Relaxed surfaces of TiFe2O5 (Cmcm)

Miller indices refer to the conventional cell with roughly a = 3.7 Å, b = 9.8 Å, c = 10.0 Å. A slab's termination, or an adsorbate's site, needn't be the most stable one. Unless it was free, the lattice is the bulk crystal's, which may come from another functional.

A (011) slab (24 Fe, 60 O and 12 Ti atoms), relaxed in r2SCAN:
96
Lattice="7.4008 0 0 3.6558 14.0046 0 0 0 25.1665" pbc="T T F"
O 3.66 6.81 7.461
O 7.361 6.81 7.461
O 1.813 4.531 7.779
O 5.514 4.531 7.779
Ti 1.81 6.31 7.918
Ti 5.511 6.31 7.918
O 5.508 8.516 8.079
O 9.208 8.516 8.079
Fe 3.654 8.883 8.073
Fe 7.355 8.883 8.073
O 3.662 10.754 8.414
O 7.363 10.754 8.414
Fe 1.821 2.993 8.817
Fe 5.522 2.993 8.817
O 1.851 0.964 8.858
O 5.551 0.964 8.858
O 3.674 2.748 9.239
O 7.375 2.748 9.239
Fe 3.688 0.619 9.436
Fe 7.388 0.619 9.436
O 1.813 6.462 9.722
O 5.513 6.462 9.722
O 3.678 8.771 10.077
O 7.378 8.771 10.077
Ti 3.673 11.028 10.15
Ti 7.373 11.028 10.15
O 3.663 12.878 10.24
O 7.363 12.878 10.24
Fe 5.513 8.431 10.356
Fe 9.214 8.431 10.356
O 5.524 10.516 10.723
O 9.224 10.516 10.723
O 1.829 3.496 10.851
O 5.53 3.496 10.851
O 3.691 1.171 11.34
O 7.392 1.171 11.34
Ti 3.677 3.018 11.313
Ti 7.377 3.018 11.313
Fe 1.832 5.59 11.406
Fe 5.533 5.59 11.406
O 3.679 5.114 11.643
O 7.38 5.114 11.643
O 5.547 7.509 12.017
O 9.247 7.509 12.017
Fe 3.66 13.439 12.265
Fe 7.361 13.439 12.265
O 3.676 11.344 12.433
O 7.377 11.344 12.433
O 5.508 13.201 12.734
O 9.208 13.201 12.734
Fe 5.524 11.105 12.901
Fe 9.224 11.105 12.901
O 3.682 3.031 13.15
O 7.382 3.031 13.15
O 1.849 5.426 13.523
O 5.549 5.426 13.523
Fe 3.696 4.95 13.761
Fe 7.397 4.95 13.761
O 5.538 9.369 13.827
O 9.238 9.369 13.827
Ti 5.552 7.522 13.854
Ti 9.252 7.522 13.854
O 3.699 7.045 14.316
O 7.399 7.045 14.316
O 3.705 0.024 14.443
O 7.405 0.024 14.443
Fe 3.715 2.109 14.811
Fe 7.416 2.109 14.811
O 5.521 11.667 14.926
O 9.221 11.667 14.926
Ti 5.511 13.517 15.016
Ti 9.212 13.517 15.016
O 1.85 1.769 15.09
O 5.551 1.769 15.09
O 3.715 4.078 15.444
O 7.416 4.078 15.444
Fe 5.541 9.922 15.73
Fe 9.241 9.922 15.73
O 5.554 7.792 15.927
O 9.255 7.792 15.927
Fe 3.707 7.547 16.349
Fe 7.408 7.547 16.349
O 3.677 9.577 16.309
O 7.378 9.577 16.309
O 5.522 13.791 16.753
O 9.222 13.791 16.753
Fe 1.874 1.657 17.094
Fe 5.575 1.657 17.094
O 3.721 2.024 17.087
O 7.421 2.024 17.087
Ti 3.718 4.231 17.249
Ti 7.419 4.231 17.249
O 3.715 6.01 17.388
O 7.415 6.01 17.388
O 1.868 3.73 17.705
O 5.568 3.73 17.705

A (011) slab (24 Fe, 60 O and 12 Ti atoms), relaxed in r2SCAN with the first 36 atoms held:
96
Lattice="7.4008 0 0 3.6558 14.0046 0 0 0 24.947" pbc="T T F"
O 3.664 10.979 10.595
O 7.365 10.979 10.595
Fe 1.831 2.94 10.851
Fe 5.532 2.94 10.851
O 1.85 0.782 11.041
O 5.55 0.782 11.041
O 3.678 2.682 11.327
O 7.379 2.682 11.327
Fe 3.697 0.524 11.517
Fe 7.397 0.524 11.517
O 1.819 6.49 11.773
O 5.52 6.49 11.773
O 3.678 8.887 12.132
O 7.378 8.887 12.132
Fe 5.525 8.414 12.395
Fe 9.225 8.414 12.395
Ti 3.676 10.991 12.442
Ti 7.377 10.991 12.442
O 3.664 12.838 12.434
O 7.365 12.838 12.434
O 5.525 10.521 12.916
O 9.226 10.521 12.916
O 1.831 3.483 12.953
O 5.531 3.483 12.953
O 3.692 1.167 13.435
O 7.392 1.167 13.435
Ti 3.68 3.014 13.427
Ti 7.38 3.014 13.427
Fe 1.831 5.59 13.474
Fe 5.532 5.59 13.474
O 3.678 5.118 13.737
O 7.379 5.118 13.737
O 5.537 7.515 14.096
O 9.237 7.515 14.096
Fe 3.659 13.48 14.352
Fe 7.36 13.48 14.352
O 1.808 6.205 7.434
O 5.508 6.206 7.435
O 3.672 4.069 7.48
O 7.372 4.069 7.48
Fe 3.649 5.981 7.555
Fe 7.35 5.981 7.555
Fe 1.787 3.679 7.982
Fe 5.487 3.679 7.982
O 3.652 10.006 8.257
O 7.352 10.004 8.258
O 1.843 1.813 8.385
O 5.543 1.813 8.385
O 5.505 12.453 8.402
O 9.205 12.453 8.402
Fe 3.656 11.725 8.777
Fe 7.356 11.725 8.777
Ti 1.849 0.209 9.151
Ti 5.549 0.209 9.151
O 3.661 6.608 9.426
O 7.362 6.608 9.426
O 3.654 13.848 9.541
O 7.354 13.848 9.541
O 1.812 4.469 9.759
O 5.513 4.469 9.759
Fe 3.658 9.131 9.844
Fe 7.358 9.131 9.845
Ti 1.811 6.444 9.999
Ti 5.511 6.443 9.999
O 5.507 8.435 10.062
O 9.208 8.435 10.062
O 3.684 11.418 14.729
O 7.384 11.418 14.729
O 5.509 13.399 14.764
O 9.21 13.399 14.764
O 3.69 3.002 15.215
O 7.39 3.002 15.215
Fe 5.518 11.119 15.488
Fe 9.218 11.119 15.489
O 1.845 5.373 15.585
O 5.545 5.373 15.585
Ti 5.543 7.602 15.918
Ti 9.244 7.601 15.918
Fe 3.691 5.021 16.001
Fe 7.391 5.021 16.001
O 5.542 9.353 16.064
O 9.243 9.352 16.064
O 3.706 0.284 16.292
O 7.406 0.284 16.292
O 3.693 7.095 16.354
O 7.393 7.095 16.354
Ti 5.512 13.873 16.631
Ti 9.212 13.873 16.631
Fe 3.702 2.321 17.061
Fe 7.403 2.321 17.06
O 5.517 12.184 17.102
O 9.217 12.184 17.102
O 1.853 1.66 17.457
O 5.554 1.66 17.457
O 3.699 4.097 17.499
O 7.399 4.097 17.499

A (110) slab (16 Fe, 40 O and 8 Ti atoms), relaxed in r2SCAN:
64
Lattice="5.2693 0 0 0 9.9545 0 0 0 27.1884" pbc="T T F"
O 2.539 0.843 7.357
O 2.538 4.135 7.357
O 2.028 7.466 7.665
Ti 1.675 2.489 7.922
Fe 1.264 5.583 8.004
Fe 1.264 9.349 8.004
O 0.272 1.195 8.202
O 0.271 3.783 8.202
O 4.696 6.145 8.399
O 4.696 8.787 8.399
Fe 3.875 0.638 8.832
Fe 3.875 4.339 8.832
Ti 3.484 7.466 8.903
O 2.823 2.489 9.371
O 2.367 5.698 9.506
O 2.368 9.234 9.505
O 4.135 0.788 10.792
O 4.136 4.189 10.792
O 3.627 7.466 10.933
Ti 2.977 2.489 11.339
Fe 2.604 5.595 11.401
Fe 2.604 9.337 11.401
O 1.753 1.18 11.773
O 1.753 3.798 11.773
O 0.866 6.159 12.003
O 0.866 8.773 12.003
Fe 0.007 0.623 12.342
Fe 0.007 4.354 12.342
Ti 4.9 7.466 12.418
O 4.268 2.489 12.774
O 3.752 5.751 12.917
O 3.752 9.181 12.917
O 0.193 0.774 14.271
O 0.193 4.203 14.271
O 4.947 7.466 14.414
Ti 4.314 2.488 14.77
Fe 3.938 5.6 14.847
Fe 3.938 9.331 14.847
O 3.079 1.182 15.185
O 3.079 3.795 15.185
O 2.192 6.157 15.415
O 2.192 8.775 15.415
Fe 1.341 0.617 15.788
Fe 1.341 4.36 15.788
Ti 0.968 7.466 15.85
O 0.318 2.488 16.256
O 5.079 5.765 16.396
O 5.079 9.166 16.396
O 1.577 0.721 17.683
O 1.577 4.256 17.683
O 1.122 7.465 17.817
Ti 0.461 2.488 18.285
Fe 0.07 5.615 18.357
Fe 0.07 9.316 18.357
O 4.519 1.168 18.789
O 4.518 3.809 18.789
O 3.674 6.171 18.987
O 3.673 8.76 18.986
Fe 2.681 0.606 19.184
Fe 2.681 4.371 19.184
Ti 2.27 7.466 19.266
O 1.917 2.489 19.524
O 1.407 5.819 19.831
O 1.406 9.112 19.831

A (100) slab (48 Fe, 120 O and 24 Ti atoms), relaxed in r2SCAN:
192
Lattice="9.9545 0 0 0 19.7018 0 0 0 23.9757" pbc="T T F"
O 6.161 0.376 7.228
O 8.771 0.376 7.228
O 1.182 9.479 7.204
O 3.795 9.479 7.204
O 6.161 10.227 7.228
O 8.771 10.227 7.228
O 1.182 19.33 7.204
O 3.795 19.33 7.204
O 5.824 2.818 7.324
O 9.108 2.818 7.324
O 0.852 7.034 7.309
O 4.125 7.034 7.309
O 5.824 12.668 7.324
O 9.108 12.668 7.324
O 0.852 16.885 7.309
O 4.125 16.885 7.309
Fe 0.619 1.415 7.425
Fe 4.359 1.415 7.425
O 2.489 2.291 7.384
O 7.466 7.565 7.401
Fe 5.593 8.437 7.434
Fe 9.339 8.437 7.434
Fe 0.619 11.266 7.425
Fe 4.359 11.266 7.425
O 2.489 12.142 7.384
O 7.466 17.416 7.401
Fe 5.593 18.288 7.434
Fe 9.339 18.288 7.434
Ti 7.466 1.759 7.526
Ti 2.489 8.092 7.506
Ti 7.466 11.61 7.526
Ti 2.489 17.943 7.506
Ti 2.489 3.107 9.077
Fe 5.597 3.559 9.137
Fe 9.335 3.559 9.137
O 1.174 4.449 9.083
O 3.803 4.449 9.083
O 6.153 5.416 9.099
O 8.778 5.416 9.099
Fe 0.62 6.306 9.14
Fe 4.357 6.306 9.14
Ti 7.466 6.756 9.097
Ti 2.489 12.958 9.077
Fe 5.597 13.41 9.137
Fe 9.335 13.41 9.137
O 1.174 14.3 9.083
O 3.803 14.3 9.083
O 6.153 15.267 9.099
O 8.778 15.267 9.099
Fe 0.62 16.157 9.14
Fe 4.357 16.157 9.14
Ti 7.466 16.607 9.097
O 0.745 1.88 9.242
O 4.233 1.88 9.242
O 0.745 11.731 9.242
O 4.233 11.731 9.242
O 7.466 2.343 9.277
O 2.489 7.545 9.267
O 5.711 7.984 9.257
O 9.221 7.984 9.257
O 7.466 12.194 9.277
O 2.489 17.396 9.267
O 5.711 17.835 9.257
O 9.221 17.835 9.257
O 2.489 2.491 11.022
O 5.76 3.057 11.039
O 9.172 3.057 11.039
O 0.784 6.821 11.024
O 4.193 6.821 11.024
O 7.466 7.398 11.032
O 2.489 12.342 11.022
O 5.76 12.908 11.039
O 9.172 12.908 11.039
O 0.784 16.672 11.024
O 4.193 16.672 11.024
O 7.466 17.249 11.032
O 6.156 0.479 11.123
O 8.776 0.479 11.123
Fe 0.619 1.397 11.098
Fe 4.359 1.397 11.098
Ti 2.489 8.116 11.141
Fe 5.599 8.491 11.103
Fe 9.332 8.491 11.103
O 1.177 9.407 11.122
O 3.8 9.407 11.122
O 6.156 10.329 11.123
O 8.776 10.329 11.123
Fe 0.619 11.248 11.098
Fe 4.359 11.248 11.098
Ti 2.489 17.966 11.141
Fe 5.599 18.342 11.103
Fe 9.332 18.342 11.103
O 1.177 19.258 11.122
O 3.8 19.258 11.122
Ti 7.466 1.776 11.16
Ti 7.466 11.626 11.16
Ti 2.489 3.192 12.816
Ti 7.466 6.703 12.834
Ti 2.489 13.043 12.816
Ti 7.466 16.554 12.834
O 0.783 1.91 12.937
O 4.195 1.91 12.937
Fe 5.596 3.57 12.878
Fe 9.336 3.57 12.878
O 1.179 4.489 12.852
O 3.798 4.489 12.852
O 6.154 5.411 12.854
O 8.778 5.411 12.854
Fe 0.622 6.327 12.872
Fe 4.355 6.327 12.872
O 2.489 7.42 12.944
O 0.783 11.761 12.937
O 4.195 11.761 12.937
Fe 5.596 13.421 12.878
Fe 9.336 13.421 12.878
O 1.179 14.34 12.852
O 3.798 14.34 12.852
O 6.154 15.262 12.854
O 8.778 15.262 12.854
Fe 0.622 16.178 12.872
Fe 4.355 16.178 12.872
O 2.489 17.271 12.944
O 7.466 2.476 12.954
O 5.761 7.997 12.951
O 9.17 7.997 12.951
O 7.466 12.327 12.954
O 5.761 17.848 12.951
O 9.17 17.848 12.951
O 2.489 2.625 14.698
O 5.722 3.087 14.733
O 9.21 3.087 14.733
O 0.734 6.834 14.718
O 4.244 6.834 14.718
O 7.466 7.273 14.709
O 2.489 12.476 14.698
O 5.722 12.938 14.733
O 9.21 12.938 14.733
O 0.734 16.685 14.718
O 4.244 16.685 14.718
O 7.466 17.124 14.709
Fe 0.62 1.408 14.838
Fe 4.358 1.408 14.838
Fe 5.597 8.512 14.836
Fe 9.335 8.512 14.836
Fe 0.62 11.259 14.838
Fe 4.358 11.259 14.838
Fe 5.597 18.363 14.836
Fe 9.335 18.363 14.836
O 6.151 0.519 14.893
O 8.78 0.519 14.893
Ti 7.466 1.86 14.899
Ti 2.489 8.062 14.878
O 1.176 9.402 14.877
O 3.801 9.402 14.877
O 6.151 10.369 14.893
O 8.78 10.369 14.893
Ti 7.466 11.711 14.899
Ti 2.489 17.913 14.878
O 1.176 19.253 14.877
O 3.801 19.253 14.877
Ti 2.489 3.208 16.449
Ti 2.489 13.059 16.449
Fe 0.616 6.381 16.542
Fe 4.361 6.381 16.542
Ti 7.466 6.726 16.469
Fe 0.616 16.232 16.542
Fe 4.361 16.232 16.542
Ti 7.466 16.577 16.469
O 7.466 2.677 16.591
Fe 5.596 3.552 16.551
Fe 9.336 3.552 16.551
O 2.489 7.253 16.574
O 7.466 12.528 16.591
Fe 5.596 13.403 16.551
Fe 9.336 13.403 16.551
O 2.489 17.104 16.574
O 0.846 2.15 16.651
O 4.131 2.15 16.651
O 1.184 4.592 16.748
O 3.793 4.592 16.748
O 5.829 7.785 16.666
O 9.103 7.785 16.666
O 0.846 12.001 16.651
O 4.131 12.001 16.651
O 1.184 14.443 16.748
O 3.793 14.443 16.748
O 5.829 17.635 16.666
O 9.103 17.635 16.666
O 6.159 5.339 16.772
O 8.772 5.339 16.772
O 6.159 15.19 16.772
O 8.772 15.19 16.772

A (010) slab (24 Fe, 60 O and 12 Ti atoms), relaxed in r2SCAN:
96
Lattice="7.4008 0 0 0 9.9545 0 0 0 28.546" pbc="T T F"
O 0.002 6.054 7.39
O 3.703 6.054 7.39
O 0.002 8.878 7.39
O 3.703 8.878 7.39
Fe 3.691 0.464 8.417
Fe 7.391 0.464 8.417
Fe 3.691 4.513 8.417
Fe 7.391 4.513 8.417
Ti 0.013 7.466 8.465
Ti 3.714 7.466 8.465
O 1.847 0.854 8.656
O 5.547 0.854 8.656
O 1.847 4.124 8.656
O 5.547 4.124 8.656
O 1.867 7.466 9.302
O 5.567 7.466 9.302
O -0.001 2.489 9.389
O 3.7 2.489 9.389
Ti 1.85 2.489 9.995
Ti 5.55 2.489 9.995
O 0.021 5.708 9.998
O 3.721 5.708 9.998
O 0.021 9.223 9.998
O 3.721 9.223 9.998
Fe 1.851 5.697 10.487
Fe 5.552 5.697 10.487
Fe 1.851 9.234 10.487
Fe 5.552 9.234 10.487
O 1.859 1.147 11.296
O 5.559 1.147 11.296
O 1.859 3.83 11.296
O 5.559 3.83 11.296
O 1.884 6.187 12.32
O 5.585 6.187 12.32
O 1.884 8.745 12.32
O 5.585 8.745 12.32
Fe 1.875 0.618 13.139
Fe 5.576 0.618 13.139
Fe 1.875 4.359 13.139
Fe 5.576 4.359 13.139
O 0.022 0.772 13.681
O 3.722 0.772 13.681
O 0.022 4.205 13.681
O 3.722 4.205 13.681
Ti 1.895 7.466 13.679
Ti 5.595 7.466 13.679
O 1.874 2.489 14.221
O 5.574 2.489 14.221
O 0.043 7.466 14.325
O 3.744 7.466 14.325
Ti 0.022 2.489 14.867
Ti 3.723 2.489 14.867
O 1.895 5.749 14.865
O 5.596 5.749 14.865
O 1.895 9.182 14.865
O 5.596 9.182 14.865
Fe 0.042 5.595 15.407
Fe 3.742 5.595 15.407
Fe 0.042 9.336 15.407
Fe 3.742 9.336 15.407
O 0.033 1.21 16.226
O 3.733 1.21 16.226
O 0.033 3.768 16.226
O 3.733 3.768 16.226
O 0.059 6.125 17.25
O 3.759 6.125 17.25
O 0.059 8.807 17.25
O 3.759 8.807 17.25
Fe 0.066 0.72 18.059
Fe 3.766 0.72 18.059
Fe 0.066 4.257 18.059
Fe 3.766 4.257 18.059
O 1.896 0.731 18.548
O 5.597 0.731 18.548
O 1.896 4.246 18.548
O 5.597 4.246 18.548
Ti 0.067 7.466 18.551
Ti 3.768 7.466 18.551
O 0.05 2.489 19.244
O 3.751 2.489 19.244
O 1.918 7.466 19.157
O 5.618 7.466 19.157
O 0.07 5.831 19.89
O 3.771 5.831 19.89
O 0.07 9.101 19.89
O 3.771 9.101 19.89
Ti 1.904 2.489 20.081
Ti 5.604 2.489 20.081
Fe 1.927 5.442 20.13
Fe 5.627 5.442 20.13
Fe 1.927 9.49 20.13
Fe 5.627 9.49 20.13
O 1.915 1.076 21.156
O 5.615 1.076 21.156
O 1.915 3.901 21.156
O 5.615 3.901 21.156
